Relaxed structures: amorphous Al62Si38 oxynitride with 22% N

A learned potential made each cell by melting and quenching, and DFT then relaxed it at 0 K.

A cell of the glass, with its volume free (Al25N13O48Si15), relaxed in r2SCAN+rVV10:
101
Lattice="10.5125 0 0 0 10.5125 0 0 0 10.5125" pbc="T T T"
N 6.274 0.055 0.013
O 3.107 0.047 0.139
Al 5.839 8.773 0.112
Al 7.651 3.204 0.22
N 9.235 4.044 0.235
Si 2.72 7.593 0.323
O 4.183 3.668 0.474
N 2.373 5.917 0.813
O 4.218 8.19 0.839
O 1.783 2.316 1.081
O 7.924 6.25 1.092
Si 0.218 9.271 1.195
O 6.479 2.5 1.344
N 1.478 8.072 1.468
Si 6.246 0.753 1.551
Si 9.112 4.963 1.58
Al 2.624 0.887 1.657
Si 4.83 2.878 1.708
O 10.162 6.111 1.892
O 6.298 8.303 1.904
N 4.618 1.17 2.136
O 1.192 10.358 2.066
Si 1.213 6.47 2.196
Al 8.015 7.786 2.165
N 9.321 9.086 2.188
Al 3.291 5.029 2.253
Si 4.733 7.799 2.444
O 4.597 6.228 2.505
O 7.309 0.441 2.726
O 8.635 4.007 2.773
N 4.24 3.609 3.076
Al 1.768 8.948 3.261
N 1.871 5.421 3.359
N 3.604 8.732 3.391
Al 8.861 10.465 3.411
O 10.135 1.322 3.685
O 2.505 1.393 3.679
O 0.663 7.598 3.691
O 8.105 7.216 3.9
Al 4.288 1.602 3.963
Al 9.223 2.935 4.006
O 6.46 5.275 4.193
Si 1.116 0.955 4.495
Al 5.088 4.303 4.527
O 5.668 7.915 4.46
Al 9.695 7.888 4.555
O 1.252 9.885 4.677
Si 6.767 6.688 4.825
Si 4.415 8.96 4.838
O 8.046 2.032 4.928
O 10.273 3.958 4.937
Al 0.855 5.45 4.865
O 4.878 0.069 4.972
O 5.439 2.565 5.023
O 8.927 9.501 5.018
O 10.19 6.592 5.731
O 1.041 1.707 5.913
Si 6.826 2.389 5.909
O 4.283 4.913 5.912
O 1.694 4.548 6.297
Al 0.502 3.258 6.391
O 6.863 6.643 6.4
O 4.027 8.932 6.454
O 2.538 6.854 6.574
O 7.116 3.761 6.663
Si 3.054 5.362 6.787
Al 8.475 9.656 6.756
Al 5.315 10.305 6.784
O 6.549 1.149 6.948
O 6.729 9.272 7.093
Al 10.293 7.194 7.398
O 0.72 8.639 7.402
O 8.795 8.087 7.572
Al 2.513 8.364 7.575
O 9.459 0.252 7.702
O 9.92 3.319 7.767
Al 7.1 7.646 7.776
O 2.235 10.171 8.21
O 4.696 0.289 8.388
Al 6.957 3.86 8.376
O 3.278 4.952 8.394
Al 9.361 1.8 8.553
O 5.418 2.902 8.576
O 0.28 6.054 8.623
Al 0.45 10.027 8.564
O 8.174 5.446 8.71
Al 6.208 1.254 8.943
N 2.781 2.168 9.02
Si 3.221 0.556 9.132
Al 9.903 4.595 9.105
N 7.754 2.276 9.191
Al 3.956 3.504 9.231
N 2.629 7.521 9.206
O 0.29 1.435 9.494
Al 1.922 5.739 9.453
N 6.554 7.464 9.531
O 1.099 4.059 9.669
Si 1.45 2.498 10.031
Si 7.27 6.036 10.032
O 10.483 9.418 10.142
O 6.515 4.585 10.16

A cell of the glass, with its volume free (Al23N13O45Si15), relaxed in r2SCAN+rVV10:
96
Lattice="10.2939 0 0 0 10.2939 0 0 0 10.2939" pbc="T T T"
O 8.137 1.834 0.051
Al 5.854 8.222 0.05
Si 5.557 5.101 0.166
O 3.983 5.215 0.238
Al 2.924 8.172 0.306
N 7.338 9.19 0.307
Si 0.955 0.36 0.474
Al 2.533 5.367 1.049
O 9.958 8.117 1.148
O 4.24 2.511 1.179
N 4.462 8.356 1.208
O 9.875 0.555 1.352
O 9.562 3.364 1.401
N 1.829 3.69 1.439
O 1.992 6.982 1.432
Si 8.925 1.898 1.524
O 2.095 0.6 1.62
O 6.22 4.859 1.607
Al 8.336 8.54 1.616
Si 3.229 3.094 2.239
O 7.692 6.992 2.237
Si 0.571 7.37 2.2
O 5.757 0.449 2.416
Al 0.344 4.247 2.425
Al 4.852 9.264 2.708
O 3.572 4.61 2.839
N 8.093 1.879 2.949
N 10.149 5.985 2.913
Si 6.225 4.523 3.188
Si 2.252 0.47 3.253
Si 6.47 1.543 3.305
O 8.558 9.254 3.294
O 5.749 2.992 3.413
Si 8.494 6.254 3.404
O 1.024 8.461 3.351
O 2.861 2.086 3.511
O 7.912 4.619 3.57
O 3.39 9.683 3.655
O 0.281 3.405 4
Al 8.832 3.075 4.12
N 0.969 0.638 4.303
O 5.728 8.719 4.272
Si 3.793 5.203 4.396
N 5.486 5.453 4.372
O 2.91 6.545 4.417
Al 9.991 9.617 4.379
Al 7.328 9.522 4.569
O 6.601 0.918 4.805
Al 1.491 2.346 4.849
O 7.977 6.871 4.849
Al 1.922 7.885 4.832
O 3.226 4.005 5.329
O 0.25 7.991 5.545
Al 6.515 6.237 5.676
Al 4.634 8.723 5.73
N 8.69 10.176 5.699
O 8.579 2.895 5.82
O 2.858 8.54 6.189
Al 7.48 1.456 6.34
O 5.371 7.282 6.531
O 1.744 2.387 6.57
O 9.613 5.672 6.624
O 5.21 10.086 6.652
Si 9.846 7.215 6.82
O 6.283 2.499 7.048
Al 8.693 4.272 6.977
O 7.109 5.097 6.957
Al 2.98 3.879 7.116
Si 9.278 9.845 7.247
O 1.846 5.172 7.297
O 8.804 8.271 7.498
O 0.638 10.037 7.506
O 4.473 5.01 7.578
Al 5.915 4.011 7.691
Al 2.013 8.802 7.89
Al 1.912 1.36 7.997
O 0.733 7.359 7.999
N 8.41 0.744 8.148
Al 4.711 6.82 8.17
Si 4.766 10.144 8.204
O 3.086 10.283 8.155
O 9.214 3.451 8.429
Si 1.772 6.156 8.519
O 5.148 8.62 8.728
N 3.003 2.795 8.774
N 2.989 7.306 8.879
Si 9.238 1.972 9.025
N 5.451 0.906 9.275
N 0.629 1.657 9.532
O 5.852 3.779 9.506
O 5.956 6.462 9.62
Al 7.147 0.394 9.668
Al 4.567 2.4 9.756
O 1.37 5.195 9.809
Al 1.6 3.343 9.883
O 1.597 9.334 10.045

A cell of the glass, with its volume free (Al23N13O45Si15), relaxed in r2SCAN+rVV10:
96
Lattice="10.2569 0 0 0 10.2569 0 0 0 10.2569" pbc="T T T"
O 6.936 3.327 0.113
O 7.496 6.15 0.185
N 2.266 5.082 0.28
O 10.067 5.486 0.432
Si 3.886 4.714 0.855
O 1.419 7.75 0.945
Si 8.188 0.271 0.957
Si 2.688 8.847 1.02
N 9.649 9.7 1.002
Si 0.993 4.572 1.313
Si 8.617 5.811 1.295
O 0.673 3.008 1.436
O 4.011 8.077 1.4
Si 7.365 3.185 1.646
O 3.735 3.292 1.622
O 8.454 1.792 1.716
O 6.917 9.816 1.708
Al 10.218 8.275 1.886
O 4.609 5.59 1.964
O 8.933 7.143 2.116
O 2.409 9.964 2.153
N 8.296 4.492 2.277
Al 10.074 2.028 2.584
O 1.175 5.326 2.694
N 6.168 2.729 2.754
Al 4.305 7.065 2.776
Si 4.432 2.913 3.033
Si 6.391 9.271 3.146
O 5.874 7.679 3.343
Si 3.356 0.172 3.39
O 4.923 10.015 3.353
O 3.354 1.76 3.464
O 0.554 8.282 3.548
O 0.097 0.697 3.724
O 9.815 3.062 3.999
O 3.027 7.198 4.046
Al 9.004 4.644 4.069
Al 1.386 6.293 4.107
N 7.6 9.172 4.346
Si 6.376 3.092 4.441
N 4.751 3.622 4.546
O 9.798 6.186 4.538
Si 0.711 9.656 4.463
Al 8.946 7.76 4.84
N 2.416 9.909 4.755
O 7.452 4.276 4.971
O 6.711 1.692 5.194
Al 6.107 7.679 5.2
O 1.947 4.999 5.273
Al 10.147 2.445 5.62
O 5.419 6.08 5.57
Al 3.147 8.338 5.617
Al 8.244 0.003 5.686
O 7.661 7.011 5.819
O 4.824 8.617 5.85
N 9.952 9.155 5.8
Al 4.462 4.675 5.929
Al 2.786 0.746 6.312
O 9.811 4.034 6.267
O 1.698 7.274 6.33
O 1.31 1.762 6.445
Al 7.002 5.428 6.417
O 8.931 1.457 6.459
O 4.242 1.534 6.614
Al 5.894 1.229 6.687
Si 1.806 5.677 6.716
O 7.019 10.079 7.001
O 5.727 4.379 7.243
O 3.344 5.212 7.289
Al 0.837 8.861 7.34
N 2.623 9.427 7.273
Si 9.684 4.433 7.823
O 6.647 2.191 8
N 8.25 5.32 7.963
N 0.986 5.202 8.149
Al 8.31 1.613 8.198
Al 0.884 1.726 8.239
O 6.097 6.795 8.282
O 0.163 0.123 8.355
O 9.659 2.857 8.546
Al 4.553 6.055 8.472
Si 3.537 8.98 8.629
Al 6.785 9.43 8.635
O 0.384 7.915 8.813
O 5.081 9.389 8.786
O 2.252 2.48 8.875
Al 6.011 3.587 8.881
Al 2.616 4.126 8.926
Si 7.588 6.576 8.887
O 3.318 7.302 8.852
O 8.082 8.161 8.862
N 7.936 0.362 9.529
N 4.502 4.512 9.525
Al 9.518 9.285 9.455
Al 1.253 6.579 9.685
O 2.735 9.635 9.889
